Relaxed crystal structures

K2ZnF4 (I4/mmm), relaxed in PBE:
{"group": "I4/mmm", "cell": {"a": 4.144, "c": 13.234}, "sites": [["K", "4e", 0, 0, 0.355], ["Zn", "2a", 0, 0, 0], ["F", "4c", 0, 0.5, 0], ["F", "4e", 0, 0, 0.1544]]}

ZnZrF6 (R-3), relaxed in PBE:
{"group": "R-3", "cell": {"a": 5.713, "c": 14.124}, "sites": [["Zn", "3a", 0, 0, 0], ["Zr", "3b", 0, 0, 0.5], ["F", "18f", 0.2078, -0.1279, 0.0839]]}

ZnBeF4 (P3121), relaxed in PBE:
{"group": "P3_121", "cell": {"a": 5.155, "c": 11.639}, "sites": [["Zn", "3a", 0.4569, 0, "1/3"], ["Be", "3b", 0.4549, 0, "5/6"], ["F", "6c", 0.4156, 0.323, 0.3961], ["F", "6c", 0.4129, 0.2678, 0.8718]]}

Mg2ZnF6 (P42/mnm), relaxed in PBE:
{"group": "P4_2/mnm", "cell": {"a": 4.733, "c": 9.362}, "sites": [["Zn", "2a", 0, 0, 0], ["Mg", "4e", 0, 0, 0.333], ["F", "4f", 0.3074, 0.3074, 0], ["F", "8j", 0.3016, 0.3016, 0.3298]]}
